Relaxed crystal structures

Fe2MnGa (Cmcm), relaxed in r2SCAN:
{"group": "Cmcm", "cell": {"a": 5.111, "b": 9.493, "c": 4.22}, "sites": [["Ga", "4c", 0, 0.333, 0.25], ["Mn", "4c", 0, 0.8185, 0.25], ["Fe", "8g", 0.2432, 0.0683, 0.25]]}

Mn4Fe11Ga5 (P4/m), relaxed in r2SCAN:
{"group": "P4/m", "cell": {"a": 8.012, "c": 3.892}, "sites": [["Fe", "1a", 0, 0, 0], ["Mn", "4j", 0.4014, 0.1989, 0], ["Ga", "1c", 0.5, 0.5, 0], ["Ga", "4j", 0.1003, 0.2983, 0], ["Fe", "2f", 0, 0.5, 0.5], ["Fe", "4k", 0.1983, 0.0973, 0.5], ["Fe", "4k", 0.6031, 0.3006, 0.5]]}

Fe2MnGa (R-3m), relaxed in r2SCAN:
{"group": "R-3m", "cell": {"a": 5.241, "c": 19.333}, "sites": [["Ga", "3a", 0, 0, 0], ["Ga", "6c", 0, 0, 0.2205], ["Mn", "9e", 0.5, 0, 0], ["Fe", "18h", 0.4936, 0.5064, 0.2218]]}

Mn4Fe11Ga5 (P4/mmm), relaxed in r2SCAN:
{"group": "P4/mmm", "cell": {"a": 3.59, "c": 19.377}, "sites": [["Ga", "1a", 0, 0, 0], ["Fe", "1c", 0.5, 0.5, 0], ["Ga", "2g", 0, 0, 0.1971], ["Ga", "2g", 0, 0, 0.399], ["Mn", "2h", 0.5, 0.5, 0.1972], ["Mn", "2h", 0.5, 0.5, 0.3989], ["Fe", "4i", 0, 0.5, 0.0969], ["Fe", "4i", 0, 0.5, 0.298], ["Fe", "2e", 0, 0.5, 0.5]]}

Mn4Fe11Ga5 (I4/m), relaxed in r2SCAN:
{"group": "I4/m", "cell": {"a": 8.11, "c": 7.859}, "sites": [["Fe", "2a", 0, 0, 0], ["Mn", "8h", 0.4011, 0.2002, 0], ["Ga", "2b", 0, 0, 0.5], ["Ga", "8h", 0.0999, 0.2986, 0], ["Fe", "4d", 0, 0.5, 0.25], ["Fe", "16i", 0.1991, 0.1013, 0.2477]]}
